Relaxed structures from a DFT study of the intrinsic stacking fault on (111) in a random fcc Cu0.25Au0.75 alloy

They can include metastable forms and reference structures, such as a clean host or a free molecule. Learned potentials proposed many of the starting structures, and made any amorphous part.

The alloy (54 Au and 18 Cu atoms), relaxed in r2SCAN:
72
Lattice="8.5205 -4.9193 0 0 9.8387 0 -1.4201 0.8199 13.9587" pbc="T T T"
Au 0.074 6.495 1.047
Au 7.146 -0.813 1.128
Au 5.716 1.843 1.056
Au 1.422 8.951 1.122
Au 4.22 -0.936 1.226
Au 0.009 1.632 1.163
Au 2.898 1.586 1.168
Cu 1.39 4.092 1.189
Cu 7.143 4.113 1.185
Au 5.645 6.444 1.206
Cu 2.822 6.518 1.244
Au 4.056 4.124 1.341
Au 5.627 0.059 3.444
Au 1.593 2.506 3.436
Au 7.08 2.492 3.433
Au 0.115 4.937 3.436
Au 7.07 -2.422 3.544
Au -0.002 0.006 3.453
Cu 2.865 0 3.477
Cu 4.283 2.418 3.491
Cu 2.828 4.991 3.508
Au 1.524 7.426 3.469
Au 5.529 4.854 3.598
Au 4.245 7.383 3.715
Au 1.501 0.773 5.725
Au 4.267 0.758 5.726
Au 2.973 3.388 5.718
Cu 2.888 -1.623 5.827
Au 7.107 0.802 5.842
Au 0.037 3.288 5.81
Au 1.557 5.806 5.774
Au 7.057 5.755 5.845
Cu 5.691 -1.643 5.852
Au 5.726 3.247 5.918
Cu 4.303 5.802 5.884
Au 0.022 8.165 5.863
Au 4.303 -0.791 8.047
Au 5.736 -3.298 8.134
Au 7.105 -0.715 8.127
Au 2.944 1.707 8.145
Cu 7.118 4.002 8.148
Cu -0.074 6.609 8.148
Au 2.876 6.571 8.066
Au 1.402 8.986 8.077
Au 0.07 1.646 8.161
Cu 5.776 1.694 8.178
Au 4.423 4.108 8.209
Au 1.443 4.153 8.175
Cu 7.061 2.476 10.293
Au 2.806 0.056 10.422
Au 1.362 7.364 10.377
Au -0.186 9.759 10.355
Au 7.13 -2.469 10.473
Au 5.701 0.121 10.455
Cu 1.423 2.475 10.451
Au 4.38 2.567 10.545
Cu 5.661 4.91 10.503
Au -0.048 5.005 10.496
Au 4.256 7.306 10.473
Au 2.795 4.83 10.565
Au -0.224 8.075 12.616
Au 1.371 0.879 12.672
Au 5.633 -1.632 12.77
Cu 7.035 0.78 12.782
Au 4.263 0.921 12.812
Cu 2.767 3.216 12.765
Cu 5.658 3.24 12.771
Au 0.012 3.329 12.798
Au 6.967 5.632 12.792
Au 2.741 8.172 12.818
Au 4.202 5.476 12.896
Au 1.303 5.754 12.964

The alloy (54 Au and 18 Cu atoms), relaxed in r2SCAN:
72
Lattice="8.5205 -4.9193 0 0 9.8387 0 0 -1.6398 13.9515" pbc="T T T"
Au 2.792 -1.718 1.136
Au 1.392 0.756 1.138
Au 7.126 0.944 1.103
Au 0.01 3.276 1.111
Cu 8.47 3.282 1.137
Au 1.422 5.689 1.121
Au 7.012 -4.147 1.159
Au 4.231 0.926 1.183
Cu 2.828 3.283 1.158
Au 5.519 3.36 1.175
Cu 4.242 5.766 1.174
Au 5.594 -1.635 1.259
Au 1.546 2.477 3.423
Cu 4.243 2.492 3.447
Au 2.93 4.979 3.387
Au 1.357 7.386 3.448
Au 8.484 -4.931 3.484
Cu 4.264 -2.483 3.478
Au 7.053 -2.455 3.518
Au 2.998 -0.048 3.488
Cu 5.683 -0.031 3.484
Au 8.447 -0.004 3.513
Au 6.895 2.41 3.538
Au 5.638 4.944 3.713
Au 5.663 -1.679 5.749
Au 4.381 0.937 5.705
Au 2.981 3.351 5.733
Cu 7.101 -4.104 5.849
Au 2.894 -1.714 5.757
Au 1.422 0.82 5.806
Au 8.46 3.299 5.841
Cu 4.289 5.757 5.827
Au 7.137 0.809 5.917
Au 0.003 3.262 5.89
Cu 5.724 3.338 5.868
Au 1.444 5.693 5.882
Au 5.714 -3.254 8.043
Au 4.279 4.106 8.048
Au 8.514 -3.196 8.142
Au 2.841 1.687 8.146
Au 7.151 4.076 8.128
Au 2.811 6.509 8.108
Au 1.485 -0.838 8.179
Cu 7.204 -0.754 8.192
Au 4.357 -0.747 8.153
Au 5.835 1.644 8.195
Cu 1.344 4.14 8.182
Cu 0.015 6.461 8.179
Cu 8.501 0.01 10.346
Au 4.237 -2.394 10.423
Au 7.134 -2.33 10.45
Au 2.779 4.894 10.421
Au 5.698 4.878 10.437
Au 1.264 7.271 10.406
Au 0.053 -0.028 10.484
Cu 2.862 0.009 10.458
Au 4.225 2.363 10.498
Cu 7.128 2.444 10.462
Au 1.379 2.527 10.504
Au 5.825 0.123 10.552
Au 2.849 -1.604 12.693
Au 5.695 3.141 12.731
Au 1.175 5.567 12.726
Au 7.113 -4.057 12.764
Cu 8.47 -1.682 12.781
Au 5.717 -1.533 12.799
Au 1.523 0.83 12.779
Cu 4.265 0.793 12.799
Cu 7.056 0.815 12.814
Au 8.463 3.144 12.793
Au 4.24 5.711 12.792
Au 2.903 3.214 12.9

The alloy (54 Au and 18 Cu atoms), relaxed in r2SCAN:
72
Lattice="8.5205 -4.9193 0 0 9.8387 0 1.4201 0.8199 13.9557" pbc="T T T"
Au 8.511 -1.595 1.139
Au 4.248 0.855 1.15
Au 7.129 0.982 1.085
Cu 8.493 3.31 1.122
Au 1.436 5.72 1.117
Au 7.047 5.694 1.145
Au 2.776 8.193 1.09
Au 5.61 -1.662 1.193
Au 1.383 0.856 1.156
Cu 2.823 3.307 1.19
Au 5.495 3.33 1.196
Cu 4.236 5.714 1.182
Cu 4.235 -0.815 3.435
Au 3.002 1.746 3.422
Cu 5.692 1.698 3.43
Au 8.486 1.699 3.426
Au 2.911 6.54 3.413
Au 1.471 9.059 3.435
Au 6.938 -0.734 3.542
Au 1.442 4.114 3.485
Cu 4.256 4.149 3.452
Au 7.045 4.096 3.471
Au 5.661 6.579 3.543
Au 8.473 -3.208 3.619
Au 4.378 0.699 5.655
Au 5.664 3.275 5.743
Cu 5.755 -1.698 5.805
Cu 8.474 -1.659 5.833
Au 1.4 0.822 5.846
Au 7.156 0.791 5.835
Au 2.799 3.265 5.807
Au 4.312 5.735 5.819
Cu 7.116 5.775 5.845
Au 2.896 8.174 5.792
Au 8.528 3.324 5.891
Au 1.42 5.77 5.895
Au 8.576 -3.317 8.117
Au 4.221 -0.897 8.075
Au 7.116 -0.831 8.065
Au 1.401 4.18 8.139
Au 5.707 6.537 8.056
Au 2.914 1.594 8.165
Au 5.765 1.69 8.194
Cu 8.617 1.706 8.188
Au 4.248 4.111 8.197
Au 7.257 4.088 8.213
Cu 2.762 6.596 8.181
Cu 1.442 8.907 8.153
Cu 1.398 7.381 10.332
Au 7.131 -2.52 10.449
Au 2.683 -0.121 10.391
Au 5.655 0.036 10.433
Au 4.206 7.342 10.41
Au 8.551 0.122 10.455
Au 1.48 2.425 10.473
Cu 4.278 2.455 10.477
Au 5.647 4.814 10.52
Cu 8.552 4.894 10.47
Au 2.792 4.987 10.517
Au 7.242 2.57 10.568
Au 4.261 0.86 12.684
Au 7.121 5.584 12.75
Au 2.603 8.025 12.711
Au 5.654 -1.687 12.793
Au 8.551 -1.609 12.771
Au 7.146 0.917 12.807
Cu 5.684 3.248 12.809
Au 2.935 3.296 12.791
Cu 8.488 3.278 12.806
Cu 1.381 5.697 12.787
Au 1.378 10.527 12.791
Au 4.325 5.665 12.918

The alloy (54 Au and 18 Cu atoms), relaxed in r2SCAN:
72
Lattice="8.5205 -4.9193 0 0 9.8387 0 -1.4201 0.8199 13.9505" pbc="T T T"
Au 7.144 0.977 1.044
Au 1.38 0.839 1.137
Au 4.258 0.825 1.141
Au -0.005 3.32 1.115
Au 1.448 5.728 1.135
Cu -0.045 8.218 1.138
Au 2.765 8.196 1.117
Au 5.581 -1.728 1.218
Cu 2.836 3.281 1.171
Au 5.496 3.297 1.201
Au 7.022 5.649 1.217
Cu 4.219 5.69 1.224
Au 7.003 -0.759 3.418
Cu 5.646 1.601 3.415
Au 2.956 1.666 3.412
Au 1.518 4.107 3.417
Cu 4.218 4.134 3.419
Au -0.09 6.6 3.432
Au 1.34 9.032 3.425
Cu 4.233 -0.808 3.461
Au -0.066 1.678 3.524
Au 2.919 6.625 3.456
Au 6.878 3.991 3.585
Au 5.631 6.546 3.665
Au 2.847 -0.059 5.717
Au 5.634 -0.072 5.698
Au 4.379 2.515 5.679
Au 3.032 4.973 5.738
Cu 4.303 -2.45 5.816
Cu 7.075 -2.412 5.793
Au 1.439 2.464 5.794
Au 0.007 4.889 5.777
Cu 5.682 4.968 5.828
Au 1.424 7.35 5.803
Au -0.186 9.917 5.859
Au 7.103 2.459 6.049
Au 5.79 -3.294 7.979
Au 4.291 -0.782 8.098
Au 7.111 -0.683 8.085
Au 4.53 4.062 8.123
Au 2.897 6.557 8.101
Au 1.328 8.968 8.109
Au 0.067 1.68 8.178
Au 2.958 1.7 8.157
Cu 5.8 1.688 8.24
Cu 7.147 4.018 8.217
Au 1.471 4.149 8.161
Cu -0.035 6.586 8.22
Au 2.826 0.056 10.437
Cu 7.102 2.463 10.379
Cu 5.71 4.909 10.443
Au 1.382 7.353 10.443
Au -0.147 9.747 10.426
Au 7.139 -2.494 10.465
Au 5.739 0.104 10.466
Cu 1.451 2.475 10.475
Au 4.424 2.571 10.524
Au 2.84 4.814 10.511
Au -0.015 4.97 10.489
Au 4.31 7.311 10.456
Au 1.427 0.867 12.684
Au -0.236 8.034 12.733
Au 5.699 -1.627 12.79
Cu 7.08 0.769 12.763
Au 4.311 0.913 12.789
Cu 2.855 3.244 12.788
Au 0.093 3.298 12.775
Cu 5.642 3.279 12.775
Au 4.273 5.586 12.773
Au 7.037 5.61 12.809
Au 2.809 8.155 12.808
Au 1.483 5.664 12.918

The alloy (54 Au and 18 Cu atoms), relaxed in r2SCAN:
72
Lattice="8.5205 -4.9193 0 0 9.8387 0 0 -1.6398 13.9516" pbc="T T T"
Au 2.776 -1.645 1.127
Au 1.379 0.833 1.132
Au 4.255 0.829 1.143
Au 7.144 0.982 1.055
Au 0.003 3.325 1.122
Cu 8.481 3.302 1.141
Au 7.016 -4.186 1.199
Au 5.587 -1.719 1.229
Cu 2.829 3.278 1.187
Au 5.488 3.295 1.191
Au 1.454 5.73 1.15
Cu 4.224 5.697 1.225
Au 1.368 -0.813 3.425
Au 7.025 -0.768 3.436
Cu 5.658 1.601 3.418
Au 2.957 1.673 3.415
Au 8.458 1.672 3.446
Au 1.509 4.111 3.443
Cu 4.22 4.149 3.41
Au 8.457 -3.248 3.512
Cu 4.245 -0.807 3.453
Au 6.89 4.012 3.542
Au 2.926 6.627 3.472
Au 5.638 -3.286 3.682
Au 4.389 2.569 5.648
Au 2.887 -0.054 5.711
Au 5.651 -0.051 5.683
Au 2.983 4.987 5.734
Au 8.455 -4.917 5.8
Cu 7.095 -2.46 5.809
Cu 4.3 -2.438 5.813
Au 1.409 2.453 5.793
Cu 5.709 4.977 5.845
Au 8.5 -0.033 5.863
Au 7.138 2.42 5.896
Au 1.442 7.345 5.871
Au 5.762 -1.597 8.008
Au 4.296 5.773 8.049
Au 7.134 -4.076 8.064
Au 2.815 -1.654 8.135
Au 4.349 0.815 8.112
Au 2.888 3.323 8.068
Cu 1.408 5.771 8.096
Cu 0.026 8.162 8.12
Au 1.462 0.796 8.165
Cu 7.261 0.91 8.241
Au 5.844 3.224 8.194
Au 0.043 3.454 8.208
Au 1.249 7.266 10.318
Au 4.267 -2.353 10.432
Au 0.015 -0.09 10.419
Cu 7.121 2.44 10.444
Au 2.777 4.943 10.409
Au 7.149 -2.391 10.514
Cu 2.826 -0.005 10.461
Cu 8.499 0.017 10.452
Au 5.844 0.128 10.48
Au 4.211 2.357 10.506
Au 1.402 2.485 10.537
Au 5.68 4.881 10.489
Au 2.828 -1.612 12.675
Au 1.213 5.586 12.742
Au 7.118 -4.094 12.811
Cu 8.498 -1.674 12.791
Au 5.717 -1.532 12.799
Au 1.501 0.821 12.781
Cu 4.259 0.774 12.778
Cu 7.083 0.802 12.757
Au 5.697 3.106 12.763
Au 8.465 3.143 12.785
Au 4.222 5.69 12.821
Au 2.907 3.191 12.936

The alloy (54 Au and 18 Cu atoms), relaxed in r2SCAN:
72
Lattice="8.5205 -4.9193 0 0 9.8387 0 1.4201 0.8199 13.9556" pbc="T T T"
Au 7.183 1.005 1.021
Au 8.523 -1.592 1.129
Au 4.299 0.835 1.114
Au 5.589 -1.711 1.222
Au 1.399 0.849 1.17
Cu 2.848 3.27 1.172
Au 5.508 3.313 1.177
Cu 8.49 3.344 1.184
Au 1.498 5.706 1.175
Cu 4.237 5.7 1.208
Au 7.014 5.673 1.205
Au 2.794 8.209 1.16
Au 7.028 -0.756 3.419
Cu 5.684 1.61 3.409
Au 2.995 1.658 3.411
Au 8.476 1.672 3.429
Au 1.533 4.086 3.444
Cu 4.24 4.148 3.414
Au 8.464 -3.242 3.537
Cu 4.261 -0.807 3.456
Au 6.909 4.022 3.536
Au 2.941 6.617 3.488
Au 1.383 9.028 3.459
Au 5.649 6.559 3.699
Au 2.906 -0.07 5.731
Au 5.672 -0.062 5.694
Au 4.39 2.553 5.655
Au 2.979 4.961 5.748
Cu 7.096 -2.467 5.826
Au 8.521 -0.033 5.825
Au 1.45 2.44 5.796
Au 8.455 4.919 5.826
Cu 4.292 7.388 5.818
Au 7.145 2.419 5.872
Cu 5.715 4.974 5.854
Au 1.434 7.327 5.875
Au 5.698 -1.621 8.004
Au 4.26 5.751 8.05
Au 8.516 -1.563 8.093
Au 4.341 0.863 8.111
Cu 7.201 0.866 8.137
Au 2.855 3.309 8.142
Au 5.819 3.289 8.121
Au 7.145 5.713 8.108
Au 2.783 8.13 8.115
Au 1.477 0.777 8.166
Cu 8.523 3.167 8.172
Cu 1.341 5.767 8.154
Cu 8.498 1.614 10.322
Au 4.126 -0.769 10.44
Au 7.077 -0.744 10.395
Cu 2.862 1.67 10.424
Au 5.802 1.724 10.43
Au 5.678 6.562 10.418
Au 1.175 8.893 10.45
Au 8.573 -3.288 10.458
Au 1.4 4.142 10.465
Au 4.325 4.068 10.492
Cu 7.073 4.081 10.454
Au 2.726 6.529 10.474
Au 4.294 0.861 12.7
Au 7.26 0.985 12.702
Cu 8.467 3.302 12.733
Au 7.083 5.567 12.725
Au 5.633 -1.685 12.815
Au 8.495 -1.605 12.815
Au 1.409 0.753 12.806
Au 2.871 3.268 12.783
Cu 5.715 3.255 12.779
Cu 1.437 5.694 12.767
Au 4.294 5.642 12.904
Au 2.629 8.097 12.857
